Relaxed crystal structures

Co2NiPt (P4/mmm), relaxed in r2SCAN:
{"group": "P4/mmm", "cell": {"a": 2.588, "c": 7.225}, "sites": [["Pt", "1a", 0, 0, 0], ["Ni", "1b", 0, 0, 0.5], ["Co", "2h", 0.5, 0.5, 0.2653]]}

Co3NiGa2 (P4/mmm), relaxed in r2SCAN:
{"group": "P4/mmm", "cell": {"a": 2.877, "c": 8.449}, "sites": [["Ni", "1a", 0, 0, 0], ["Ga", "2h", 0.5, 0.5, 0.1708], ["Co", "2g", 0, 0, 0.342], ["Co", "1d", 0.5, 0.5, 0.5]]}
